Relaxed crystal structures

Si2S3 (P-31m), relaxed in r2SCAN+rVV10:
{"group": "P-31m", "cell": {"a": 6, "c": 7.33}, "sites": [["Si", "4h", "1/3", "2/3", 0.1589], ["S", "6k", 0.3389, 0, 0.2696]]}

Si3S5 (P-1), relaxed in r2SCAN+rVV10:
{"group": "P-1", "cell": {"a": 6.116, "b": 7.391, "c": 9.403, "alpha": 77.63, "beta": 104.81, "gamma": 89.25}, "sites": [["Si", "2i", 0.1358, 0.1046, 0.0884], ["Si", "2i", 0.4042, 0.3173, 0.2606], ["Si", "2i", 0.6678, 0.6054, 0.3971], ["S", "2i", 0.2246, 0.8996, 0.9798], ["S", "2i", 0.2762, 0.0539, 0.3271], ["S", "2i", 0.267, 0.3652, 0.0223], ["S", "2i", 0.7534, 0.3363, 0.3398], ["S", "2i", 0.2805, 0.5415, 0.3404]]}

Si16S31 (P1), relaxed in r2SCAN+rVV10:
{"group": "P1", "cell": {"a": 5.845, "b": 7.676, "c": 23.075, "alpha": 84.72, "beta": 91.76, "gamma": 90.02}, "sites": [["Si", "1a", 0.8903, 0.1832, 0.0244], ["Si", "1a", 0.3966, 0.4946, 0.0296], ["Si", "1a", 0.8148, 0.9716, 0.1551], ["Si", "1a", 0.2589, 0.4299, 0.2809], ["Si", "1a", 0.7103, 0.8958, 0.4069], ["Si", "1a", 0.1614, 0.3608, 0.5329], ["Si", "1a", 0.6134, 0.8269, 0.6591], ["Si", "1a", 1.0656, 0.2911, 0.786], ["Si", "1a", 0.5003, 0.7502, 0.9072], ["Si", "1a", 0.3098, 0.7172, 0.1547], ["Si", "1a", 0.7596, 0.1799, 0.2809], ["Si", "1a", 0.2102, 0.6456, 0.4069], ["Si", "1a", 0.6614, 0.1109, 0.5328], ["Si", "1a", 0.1133, 0.5752, 0.6591], ["Si", "1a", 0.5663, 0.0405, 0.7862], ["Si", "1a", 1.0037, 0.5146, 0.9068], ["S", "1a", 0.0247, 0.4858, 0.0024], ["S", "1a", 0.4614, 0.9612, 0.127], ["S", "1a", 0.4281, 0.4821, 0.1217], ["S", "1a", 0.8848, 0.9504, 0.247], ["S", "1a", 0.9078, 0.4264, 0.2526], ["S", "1a", 0.3589, 0.8919, 0.3788], ["S", "1a", 0.3363, 0.4171, 0.3724], ["S", "1a", 0.7873, 0.8821, 0.4985], ["S", "1a", 0.81, 0.3574, 0.5048], ["S", "1a", 0.2616, 0.8222, 0.6313], ["S", "1a", 0.2388, 0.3469, 0.6245], ["S", "1a", 0.6918, 0.8134, 0.7505], ["S", "1a", 0.7151, 0.2855, 0.7572], ["S", "1a", 0.1533, 0.7549, 0.876], ["S", "1a", 0.1361, 0.2792, 0.8782], ["S", "1a", 0.5237, 0.748, -0.0007], ["S", "1a", 0.5206, 0.2639, 0.0013], ["S", "1a", 0.9607, 0.7408, 0.125], ["S", "1a", 0.9271, 0.2176, 0.1194], ["S", "1a", 0.3846, 0.6778, 0.2463], ["S", "1a", 0.4078, 0.1992, 0.2529], ["S", "1a", 0.8588, 0.6649, 0.3789], ["S", "1a", 0.8359, 0.1437, 0.3726], ["S", "1a", 0.2876, 0.6086, 0.4985], ["S", "1a", 0.3099, 0.13, 0.5048], ["S", "1a", 0.7616, 0.5952, 0.6313], ["S", "1a", 0.7389, 0.0744, 0.6244], ["S", "1a", 0.192, 0.5378, 0.7506], ["S", "1a", 0.2152, 0.0615, 0.7576], ["S", "1a", 0.659, 0.5292, 0.8752], ["S", "1a", 0.6359, 0.0009, 0.8782]]}

Si18S35 (P1), relaxed in r2SCAN+rVV10:
{"group": "P1", "cell": {"a": 5.864, "b": 7.62, "c": 25.906, "alpha": 93.68, "beta": 90.41, "gamma": 89.99}, "sites": [["Si", "1a", 0.8882, 0.1948, 0.0217], ["Si", "1a", 0.3991, 0.5103, 0.0239], ["Si", "1a", 0.0038, 0.0484, 0.1364], ["Si", "1a", 0.5052, 0.794, 0.1354], ["Si", "1a", 0.5819, 0.5667, 0.2477], ["Si", "1a", 0.0815, 0.3167, 0.2482], ["Si", "1a", 0.1582, 0.092, 0.3594], ["Si", "1a", 0.6581, 0.8409, 0.3592], ["Si", "1a", 0.5229, 0.6157, 0.4711], ["Si", "1a", 0.023, 0.3659, 0.4712], ["Si", "1a", 0.9479, 0.1404, 0.5824], ["Si", "1a", 0.4479, 0.8898, 0.5825], ["Si", "1a", 0.5897, 0.6654, 0.6946], ["Si", "1a", 0.0898, 0.4139, 0.6944], ["Si", "1a", 0.1655, 0.1899, 0.8071], ["Si", "1a", 0.6659, 0.9389, 0.8073], ["Si", "1a", 0.5183, 0.7055, 0.9146], ["Si", "1a", 0.0222, 0.4703, 0.9144], ["S", "1a", 0.0324, 0.4888, 0.9991], ["S", "1a", 0.5314, 0.749, 0.9965], ["S", "1a", 0.5284, 0.2648, 0.9984], ["S", "1a", 0.3488, 0.0251, 0.1098], ["S", "1a", 0.377, 0.5435, 0.1059], ["S", "1a", 0.8521, 0.8012, 0.1107], ["S", "1a", 0.8765, 0.278, 0.1055], ["S", "1a", 0.9514, 0.0699, 0.2182], ["S", "1a", 0.9279, 0.5505, 0.2228], ["S", "1a", 0.4475, 0.7987, 0.2169], ["S", "1a", 0.4275, 0.322, 0.2228], ["S", "1a", 0.5031, 0.073, 0.3329], ["S", "1a", 0.5226, 0.5951, 0.3294], ["S", "1a", 1.0034, 0.8483, 0.3332], ["S", "1a", 0.0235, 0.3256, 0.3299], ["S", "1a", 0.1755, 0.5985, 0.4457], ["S", "1a", 0.6756, 0.3721, 0.4457], ["S", "1a", 0.1456, 0.1164, 0.4423], ["S", "1a", 0.645, 0.8525, 0.4421], ["S", "1a", 0.601, 0.1221, 0.5563], ["S", "1a", 0.1011, 0.8966, 0.5563], ["S", "1a", 0.5813, 0.6433, 0.553], ["S", "1a", 0.0811, 0.3741, 0.5531], ["S", "1a", 0.936, 0.6475, 0.6694], ["S", "1a", 0.9663, 0.1646, 0.6653], ["S", "1a", 0.4362, 0.421, 0.6694], ["S", "1a", 0.4662, 0.902, 0.6654], ["S", "1a", 0.5325, 0.6933, 0.7763], ["S", "1a", 0.5103, 0.1704, 0.7808], ["S", "1a", 0.0323, 0.4218, 0.7761], ["S", "1a", 0.0104, 0.9467, 0.7808], ["S", "1a", 0.1763, 0.6952, 0.8863], ["S", "1a", 0.1465, 0.2163, 0.8903], ["S", "1a", 0.6813, 0.4698, 0.8862], ["S", "1a", 0.6465, 0.9483, 0.8903]]}

Si20S39 (P1), relaxed in r2SCAN+rVV10:
{"group": "P1", "cell": {"a": 5.864, "b": 7.622, "c": 28.927, "alpha": 85.71, "beta": 95.39, "gamma": 90}, "sites": [["Si", "1a", 0.8966, 0.1845, 0.0195], ["Si", "1a", 0.4089, 0.4995, 0.0214], ["Si", "1a", 0.0618, 0.9847, 0.1221], ["Si", "1a", 0.5622, 0.7303, 0.1211], ["Si", "1a", 0.4672, 0.4508, 0.2216], ["Si", "1a", 0.9677, 0.1999, 0.2217], ["Si", "1a", 0.1563, 0.9233, 0.322], ["Si", "1a", 0.6564, 0.6728, 0.322], ["Si", "1a", 0.559, 0.3949, 0.4222], ["Si", "1a", 0.059, 0.1446, 0.4221], ["Si", "1a", 0.2451, 0.8659, 0.5229], ["Si", "1a", 0.7449, 0.6167, 0.5229], ["Si", "1a", 0.8643, 0.3378, 0.6238], ["Si", "1a", 0.3643, 0.0876, 0.6238], ["Si", "1a", 0.4773, 0.8099, 0.725], ["Si", "1a", 0.9773, 0.5582, 0.7249], ["Si", "1a", 0.0911, 0.281, 0.8262], ["Si", "1a", 0.5916, 0.03, 0.8264], ["Si", "1a", 0.4852, 0.7455, 0.9228], ["Si", "1a", 0.9895, 0.5103, 0.9228], ["S", "1a", 0.0324, 0.4892, 0.9991], ["S", "1a", 0.5297, 0.751, 0.9964], ["S", "1a", 0.5279, 0.2658, 0.9986], ["S", "1a", 0.3947, 0.9719, 0.0971], ["S", "1a", 0.4231, 0.4927, 0.0953], ["S", "1a", 0.898, 0.7525, 0.0977], ["S", "1a", 0.9225, 0.2296, 0.095], ["S", "1a", 0.1105, 0.4435, 0.1978], ["S", "1a", 0.6103, 0.2207, 0.1981], ["S", "1a", 0.08, 0.9628, 0.1967], ["S", "1a", 0.5776, 0.7021, 0.1957], ["S", "1a", 0.4917, 0.9164, 0.2984], ["S", "1a", 0.9914, 0.6931, 0.2983], ["S", "1a", 0.5211, 0.4364, 0.2963], ["S", "1a", 0.0213, 0.1744, 0.2964], ["S", "1a", 0.202, 0.388, 0.3984], ["S", "1a", 0.7019, 0.1651, 0.3984], ["S", "1a", 0.1707, 0.9077, 0.3967], ["S", "1a", 0.6708, 0.646, 0.3967], ["S", "1a", 0.5816, 0.8618, 0.5002], ["S", "1a", 0.0815, 0.6336, 0.5002], ["S", "1a", 0.6072, 0.3813, 0.4969], ["S", "1a", 0.1073, 0.116, 0.4968], ["S", "1a", 0.2012, 0.3339, 0.6014], ["S", "1a", 0.7011, 0.1042, 0.6014], ["S", "1a", 0.2204, 0.8559, 0.5964], ["S", "1a", 0.7203, 0.5851, 0.5964], ["S", "1a", 0.8144, 0.8048, 0.7027], ["S", "1a", 0.8334, 0.3275, 0.6971], ["S", "1a", 0.3145, 0.5761, 0.7027], ["S", "1a", 0.3334, 0.0565, 0.6972], ["S", "1a", 0.4456, 0.7997, 0.7983], ["S", "1a", 0.4256, 0.2739, 0.8025], ["S", "1a", 0.9454, 0.5271, 0.7982], ["S", "1a", 0.9257, 0.0505, 0.8024], ["S", "1a", 0.1323, 0.7484, 0.8973], ["S", "1a", 0.1043, 0.2677, 0.9011], ["S", "1a", 0.6376, 0.5231, 0.8974], ["S", "1a", 0.6045, 0.9997, 0.9011]]}
